Relaxed structures from a DFT study of iPr-amd adsorbed on Al/Ni-terminated NiAl(110)

They can include metastable forms and reference structures, such as a clean host or a free molecule. Learned potentials proposed many of the starting structures, and made any amorphous part.

A slab (Al56C8H17N2Ni56), relaxed in rev-vdW-DF2 with the first 56 atoms held:
139
Lattice="14.112 0 0 -4.704 11.6418 0 0 0 25" pbc="T T F"
Ni 0 0 6
Ni 7.056 0 6
Al 4.704 0.832 6
Al 11.76 0.832 6
Ni 2.352 1.663 6
Ni 9.408 1.663 6
Al 0 2.495 6
Al 7.056 2.495 6
Ni 4.704 3.326 6
Ni 11.76 3.326 6
Al 2.352 4.158 6
Al 9.408 4.158 6
Ni 0 4.989 6
Ni 7.056 4.989 6
Al -2.352 5.821 6
Al 4.704 5.821 6
Ni 2.352 6.652 6
Ni 9.408 6.652 6
Al 0 7.484 6
Al 7.056 7.484 6
Ni -2.352 8.316 6
Ni 4.704 8.316 6
Al 2.352 9.147 6
Al 9.408 9.147 6
Ni 0 9.979 6
Ni 7.056 9.979 6
Al -2.352 10.81 6
Al 4.704 10.81 6
Ni 3.528 0 8.037
Ni 10.584 0 8.037
Al 1.176 0.832 8.037
Al 8.232 0.832 8.037
Ni 5.88 1.663 8.037
Ni 12.936 1.663 8.037
Al 3.528 2.495 8.037
Al 10.584 2.495 8.037
Ni 1.176 3.326 8.037
Ni 8.232 3.326 8.037
Al -1.176 4.158 8.037
Al 5.88 4.158 8.037
Ni 3.528 4.989 8.037
Ni 10.584 4.989 8.037
Al 1.176 5.821 8.037
Al 8.232 5.821 8.037
Ni -1.176 6.652 8.037
Ni 5.88 6.652 8.037
Al 3.528 7.484 8.037
Al 10.584 7.484 8.037
Ni 1.176 8.316 8.037
Ni 8.232 8.316 8.037
Al -1.176 9.147 8.037
Al 5.88 9.147 8.037
Ni -3.528 9.979 8.037
Ni 3.528 9.979 8.037
Al 1.176 10.81 8.037
Al 8.232 10.81 8.037
Ni 0 0 10.049
Ni 2.347 1.659 10.038
Ni 4.69 3.333 10.016
Ni 11.771 3.328 10.031
Al 9.427 4.17 10.044
Ni -0.002 4.982 10.044
Ni 7.066 5 10.026
Ni 2.342 6.643 10.025
Ni 9.409 6.66 10.044
Al -0.019 7.471 10.043
Ni -2.364 8.314 10.031
Ni 4.718 8.309 10.016
Ni 7.06 9.983 10.038
Al 4.695 0.826 10.055
Al 11.761 0.836 10.07
Ni 9.388 1.662 10.081
Al 0.002 2.491 10.07
Al 7.055 2.497 10.079
Al 2.347 4.153 10.075
Al -2.352 5.821 10.068
Al 4.704 5.821 10.066
Al 7.06 7.489 10.075
Al 2.354 9.148 10.083
Al 9.406 9.151 10.07
Ni 0.02 9.979 10.082
Al -2.353 10.806 10.07
Al 4.712 10.816 10.056
Ni 7.057 0.001 10.185
Ni 5.816 1.675 11.945
Ni 8.283 3.38 11.95
Ni 1.122 8.259 11.949
Ni 10.572 0.005 11.991
Ni 12.949 1.661 11.996
Ni 1.17 3.317 12
Ni 3.525 4.988 11.99
Ni 10.586 4.997 11.991
Ni -1.179 6.644 11.991
Ni 5.882 6.654 11.989
Ni 8.239 8.325 12
Ni -3.542 9.981 11.996
Ni 3.597 9.974 11.952
Ni -1.166 11.637 11.989
Al 5.879 4.165 12.141
Al 3.528 7.477 12.137
Al 1.184 0.826 12.202
Al 3.516 2.496 12.2
Al 10.616 2.5 12.153
Al -1.179 4.155 12.202
Al 1.175 5.801 12.191
Al 8.233 5.84 12.191
Al 10.586 7.486 12.202
Al -1.209 9.142 12.156
Al 5.895 9.146 12.2
Al 8.223 10.816 12.202
Al 8.22 0.836 12.392
Al 1.188 10.806 12.378
H 8.296 2.914 14.007
H 1.109 8.744 14.011
N 7.655 0.994 14.281
N 1.742 10.669 14.261
C 7.002 0.039 14.949
C 8.065 2.279 14.902
C 1.352 9.386 14.898
H 3.404 8.682 14.963
H 10.145 1.661 15.066
H 6.012 2.973 15.093
H -0.721 9.995 15.157
C 6.969 3.058 15.63
H 7.248 4.123 15.649
C 2.497 8.64 15.585
C 9.388 2.192 15.664
H 2.214 7.582 15.704
C 0.053 9.435 15.704
H 9.761 3.209 15.864
H -0.316 8.408 15.857
C 6.823 0.126 16.444
H 9.299 1.671 16.629
H 2.751 9.024 16.584
H 5.853 0.6 16.661
H 6.817 2.74 16.67
H 0.175 9.899 16.693
H 7.609 0.716 16.92
H 2.107 10.778 16.902

A slab (Al56C8H17N2Ni56), relaxed in rev-vdW-DF2 with the first 56 atoms held:
139
Lattice="14.112 0 0 -4.704 11.6418 0 0 0 25" pbc="T T F"
Ni 0 0 6
Ni 7.056 0 6
Al 4.704 0.832 6
Al 11.76 0.832 6
Ni 2.352 1.663 6
Ni 9.408 1.663 6
Al 0 2.495 6
Al 7.056 2.495 6
Ni 4.704 3.326 6
Ni 11.76 3.326 6
Al 2.352 4.158 6
Al 9.408 4.158 6
Ni 0 4.989 6
Ni 7.056 4.989 6
Al -2.352 5.821 6
Al 4.704 5.821 6
Ni 2.352 6.652 6
Ni 9.408 6.652 6
Al 0 7.484 6
Al 7.056 7.484 6
Ni -2.352 8.316 6
Ni 4.704 8.316 6
Al 2.352 9.147 6
Al 9.408 9.147 6
Ni 0 9.979 6
Ni 7.056 9.979 6
Al -2.352 10.81 6
Al 4.704 10.81 6
Ni 3.528 0 8.037
Ni 10.584 0 8.037
Al 1.176 0.832 8.037
Al 8.232 0.832 8.037
Ni 5.88 1.663 8.037
Ni 12.936 1.663 8.037
Al 3.528 2.495 8.037
Al 10.584 2.495 8.037
Ni 1.176 3.326 8.037
Ni 8.232 3.326 8.037
Al -1.176 4.158 8.037
Al 5.88 4.158 8.037
Ni 3.528 4.989 8.037
Ni 10.584 4.989 8.037
Al 1.176 5.821 8.037
Al 8.232 5.821 8.037
Ni -1.176 6.652 8.037
Ni 5.88 6.652 8.037
Al 3.528 7.484 8.037
Al 10.584 7.484 8.037
Ni 1.176 8.316 8.037
Ni 8.232 8.316 8.037
Al -1.176 9.147 8.037
Al 5.88 9.147 8.037
Ni -3.528 9.979 8.037
Ni 3.528 9.979 8.037
Al 1.176 10.81 8.037
Al 8.232 10.81 8.037
Ni 7.06 0.022 10.042
Ni 9.403 1.67 10.045
Ni 11.756 3.314 10.032
Ni 7.072 4.995 10.037
Ni 9.416 6.634 10.047
Ni -2.357 8.29 10.042
Ni 4.737 8.343 10.003
Al 2.366 9.169 10.047
Ni 0.008 9.979 10.028
Ni 7.055 9.973 10.036
Ni 9.369 11.604 9.992
Al 4.71 0.84 10.066
Al 11.743 0.823 10.057
Ni 2.359 1.675 10.121
Al -0.006 2.481 10.093
Al 7.052 2.509 10.068
Ni 4.684 3.356 10.087
Al 9.412 4.153 10.07
Ni 0.042 4.972 10.118
Al -2.342 5.8 10.065
Al 4.721 5.837 10.067
Ni 2.341 6.638 10.084
Al -0.005 7.488 10.065
Al 7.074 7.485 10.058
Al 9.402 9.124 10.06
Al -2.357 10.784 10.052
Al 4.709 10.825 10.064
Al 2.342 4.142 10.161
Ni 10.58 0.002 12.002
Al 1.104 0.678 12.038
Ni 12.872 1.593 11.994
Ni 5.89 1.673 12
Ni 8.24 3.328 11.998
Ni 10.581 4.974 11.998
Ni 3.629 5.05 12.035
Ni -1.181 6.636 11.987
Ni 5.933 6.699 11.987
Ni 8.237 8.297 12
Ni 1.202 8.36 11.956
Ni -3.54 9.902 11.984
Ni 3.542 10.034 11.989
Ni -1.178 11.627 11.954
Al 3.589 7.586 12.055
Al 8.233 0.852 12.208
Al 10.576 2.49 12.213
Ni 1.078 3.106 12.207
Al -1.208 4.123 12.163
Al 5.922 4.185 12.19
Al 8.245 5.814 12.212
Al 1.16 5.897 12.212
Al 10.59 7.45 12.208
Al -1.166 9.135 12.179
Al 5.891 9.164 12.207
Al 1.173 10.829 12.194
Al 8.217 10.768 12.199
Al 3.593 2.522 12.252
N 2.3 5.206 13.634
N 2.38 2.79 13.814
C 1.694 3.96 14.039
H 2.785 0.795 14.095
H 3.399 6.862 14.18
H 0.271 1.078 14.679
C 2.822 6.096 14.743
C 2.407 1.608 14.756
H 1 7.295 14.879
H -0.067 3.204 15.047
H 4.58 4.854 15.04
H 0.054 4.968 14.983
C 0.63 4.043 15.111
H 4.433 2.169 15.344
C 1.117 1.08 15.384
C 1.782 6.888 15.539
C 3.83 5.394 15.639
H 1.297 0.034 15.677
C 3.491 1.839 15.807
H 2.289 7.742 16.014
H 1.074 4.052 16.122
H 3.681 0.892 16.334
H 0.825 1.636 16.285
H 3.343 4.685 16.322
H 4.354 6.14 16.255
H 1.308 6.3 16.337
H 3.179 2.584 16.553

A slab (Al56C8H17N2Ni56), relaxed in rev-vdW-DF2 with the first 56 atoms held:
139
Lattice="14.112 0 0 -4.704 11.6418 0 0 0 25" pbc="T T F"
Ni 0 0 6
Ni 7.056 0 6
Al 4.704 0.832 6
Al 11.76 0.832 6
Ni 2.352 1.663 6
Ni 9.408 1.663 6
Al 0 2.495 6
Al 7.056 2.495 6
Ni 4.704 3.326 6
Ni 11.76 3.326 6
Al 2.352 4.158 6
Al 9.408 4.158 6
Ni 0 4.989 6
Ni 7.056 4.989 6
Al -2.352 5.821 6
Al 4.704 5.821 6
Ni 2.352 6.652 6
Ni 9.408 6.652 6
Al 0 7.484 6
Al 7.056 7.484 6
Ni -2.352 8.316 6
Ni 4.704 8.316 6
Al 2.352 9.147 6
Al 9.408 9.147 6
Ni 0 9.979 6
Ni 7.056 9.979 6
Al -2.352 10.81 6
Al 4.704 10.81 6
Ni 3.528 0 8.037
Ni 10.584 0 8.037
Al 1.176 0.832 8.037
Al 8.232 0.832 8.037
Ni 5.88 1.663 8.037
Ni 12.936 1.663 8.037
Al 3.528 2.495 8.037
Al 10.584 2.495 8.037
Ni 1.176 3.326 8.037
Ni 8.232 3.326 8.037
Al -1.176 4.158 8.037
Al 5.88 4.158 8.037
Ni 3.528 4.989 8.037
Ni 10.584 4.989 8.037
Al 1.176 5.821 8.037
Al 8.232 5.821 8.037
Ni -1.176 6.652 8.037
Ni 5.88 6.652 8.037
Al 3.528 7.484 8.037
Al 10.584 7.484 8.037
Ni 1.176 8.316 8.037
Ni 8.232 8.316 8.037
Al -1.176 9.147 8.037
Al 5.88 9.147 8.037
Ni -3.528 9.979 8.037
Ni 3.528 9.979 8.037
Al 1.176 10.81 8.037
Al 8.232 10.81 8.037
Ni 2.338 1.67 10.017
Ni 9.419 1.665 10.031
Al 7.075 2.507 10.043
Ni 4.714 3.335 10.026
Ni 11.759 3.319 10.044
Ni -0.01 4.979 10.026
Ni 7.058 4.997 10.044
Al 11.742 5.809 10.044
Ni 2.365 6.646 10.016
Ni 9.397 6.651 10.031
Ni 4.709 8.319 10.039
Ni 7.056 9.979 10.049
Ni 9.404 11.638 10.038
Ni 7.036 -0.001 10.082
Al 4.702 0.831 10.083
Al 11.762 0.828 10.07
Al -0.004 2.49 10.075
Al 2.352 4.158 10.067
Al 9.408 4.158 10.068
Al 4.708 5.825 10.075
Al 0.001 7.482 10.079
Al 7.054 7.487 10.07
Ni -2.332 8.317 10.081
Al 9.407 9.143 10.07
Al 2.36 9.153 10.055
Al -2.36 10.805 10.056
Al 4.705 10.814 10.07
Ni -0.001 9.977 10.185
Ni 1.239 8.304 11.946
Ni 3.46 0.005 11.953
Ni 5.933 1.718 11.95
Ni 12.93 1.654 12
Ni 1.174 3.325 11.99
Ni 8.235 3.334 11.991
Ni 3.53 4.99 11.99
Ni 10.581 4.982 11.991
Ni -1.227 6.6 11.951
Ni 5.886 6.661 12
Ni 8.219 8.318 11.996
Ni -3.515 9.974 11.991
Ni 3.518 9.983 11.989
Ni 5.893 11.639 11.996
Al 3.529 2.501 12.14
Al 1.176 5.814 12.143
Al 1.162 0.833 12.2
Al 8.265 0.837 12.155
Al 10.582 2.493 12.202
Al -1.177 4.139 12.191
Al 5.881 4.177 12.191
Al 8.234 5.823 12.202
Al 3.54 7.482 12.201
Al 10.552 7.479 12.153
Al 5.872 9.152 12.201
Al 8.241 10.805 12.201
Al -1.164 9.143 12.397
Al 1.163 10.815 12.382
H 5.966 1.226 14.022
H -1.257 7.071 14.014
N -0.599 8.984 14.287
N 0.62 10.946 14.269
C 5.724 0.583 14.909
C -1.022 7.704 14.91
H 3.678 1.305 14.979
C 0.06 9.936 14.956
H 1.024 6.99 15.108
H -3.096 8.342 15.069
H 3.091 11.608 15.153
C 4.586 1.334 15.602
C 0.064 6.915 15.642
C 7.026 0.525 15.709
H 4.878 2.389 15.728
H -0.226 5.852 15.661
C -2.345 7.806 15.67
H 7.4 1.549 15.867
H -2.728 6.794 15.874
C 0.242 9.845 16.451
H 4.328 0.945 16.597
H -2.251 8.331 16.633
H 6.909 0.054 16.694
H 0.216 7.232 16.682
H 1.205 9.355 16.664
H -0.553 9.27 16.928
H 0.273 10.834 16.909

A slab (Al56C8H17N2Ni56), relaxed in rev-vdW-DF2 with the first 56 atoms held:
139
Lattice="14.112 0 0 -4.704 11.6418 0 0 0 25" pbc="T T F"
Ni 0 0 6
Ni 7.056 0 6
Al 4.704 0.832 6
Al 11.76 0.832 6
Ni 2.352 1.663 6
Ni 9.408 1.663 6
Al 0 2.495 6
Al 7.056 2.495 6
Ni 4.704 3.326 6
Ni 11.76 3.326 6
Al 2.352 4.158 6
Al 9.408 4.158 6
Ni 0 4.989 6
Ni 7.056 4.989 6
Al -2.352 5.821 6
Al 4.704 5.821 6
Ni 2.352 6.652 6
Ni 9.408 6.652 6
Al 0 7.484 6
Al 7.056 7.484 6
Ni -2.352 8.316 6
Ni 4.704 8.316 6
Al 2.352 9.147 6
Al 9.408 9.147 6
Ni 0 9.979 6
Ni 7.056 9.979 6
Al -2.352 10.81 6
Al 4.704 10.81 6
Ni 3.528 0 8.037
Ni 10.584 0 8.037
Al 1.176 0.832 8.037
Al 8.232 0.832 8.037
Ni 5.88 1.663 8.037
Ni 12.936 1.663 8.037
Al 3.528 2.495 8.037
Al 10.584 2.495 8.037
Ni 1.176 3.326 8.037
Ni 8.232 3.326 8.037
Al -1.176 4.158 8.037
Al 5.88 4.158 8.037
Ni 3.528 4.989 8.037
Ni 10.584 4.989 8.037
Al 1.176 5.821 8.037
Al 8.232 5.821 8.037
Ni -1.176 6.652 8.037
Ni 5.88 6.652 8.037
Al 3.528 7.484 8.037
Al 10.584 7.484 8.037
Ni 1.176 8.316 8.037
Ni 8.232 8.316 8.037
Al -1.176 9.147 8.037
Al 5.88 9.147 8.037
Ni -3.528 9.979 8.037
Ni 3.528 9.979 8.037
Al 1.176 10.81 8.037
Al 8.232 10.81 8.037
Ni 0.011 0.006 10.03
Ni 2.357 1.667 10.043
Al 7.041 2.477 10.041
Ni 4.701 3.326 10.044
Ni 0.006 5.003 10.027
Ni 7.054 4.976 10.025
Ni 2.359 6.649 10.043
Ni -2.33 8.319 10.016
Ni 4.701 8.305 10.046
Ni 0 9.979 10.043
Ni 7.055 9.96 10.027
Ni 2.34 11.628 10.023
Al 4.699 0.829 10.067
Al 11.765 0.823 10.081
Ni 9.427 1.672 10.106
Al 0.011 2.506 10.052
Ni 11.741 3.319 10.127
Al 2.355 4.16 10.07
Al 9.428 4.163 10.138
Al 4.706 5.815 10.071
Al 11.749 5.8 10.118
Ni 9.417 6.633 10.071
Al 0.017 7.492 10.054
Al 7.055 7.474 10.067
Al 2.351 9.14 10.068
Al 9.411 9.152 10.062
Al -2.346 10.814 10.069
Al 4.693 10.797 10.05
Ni 3.536 0.007 12
Ni 5.863 1.655 11.991
Ni 12.983 1.679 11.963
Ni 1.195 3.323 11.995
Ni 8.133 3.27 11.957
Ni 3.527 4.987 11.998
Ni 5.867 6.644 11.999
Ni -1.114 6.699 11.969
Ni 1.183 8.318 11.999
Ni 8.241 8.297 11.984
Ni -3.518 10.008 11.989
Ni 3.527 9.955 11.991
Ni 5.848 11.591 11.961
Al 8.188 0.792 12.142
Al -1.114 4.181 12.149
Al 8.192 5.8 12.144
Al 10.613 7.546 12.074
Al 1.185 0.838 12.198
Al 3.53 2.494 12.205
Al 5.859 4.154 12.212
Ni 10.605 4.987 12.23
Al 1.192 5.821 12.205
Al 3.526 7.476 12.205
Al 5.889 9.126 12.192
Al -1.169 9.164 12.202
Al 1.177 10.804 12.2
Al 8.233 10.806 12.161
Al 10.585 2.478 12.327
H 10.487 0.538 14.032
H 10.57 6.928 14.126
N 10.527 2.564 14.247
N 10.57 4.88 14.229
H 12.694 1.098 14.909
C 10.531 1.238 14.908
C 10.508 3.736 14.911
C 10.621 6.182 14.946
H -1.337 6.358 14.854
H 8.374 1.246 15.206
H 8.468 6.208 15.289
C 11.854 0.882 15.589
C -2.14 6.473 15.601
C 9.281 0.893 15.722
C 9.391 6.536 15.792
H 4.504 11.44 15.817
H 7.163 11.445 15.816
H 9.34 7.631 15.892
H -2.122 7.516 15.955
C 10.352 3.723 16.414
H 12.033 1.42 16.531
H -1.908 5.822 16.453
H 9.284 1.315 16.735
H 9.28 3.725 16.665
H 9.404 6.111 16.803
H 10.795 2.829 16.852
H 10.81 4.591 16.888
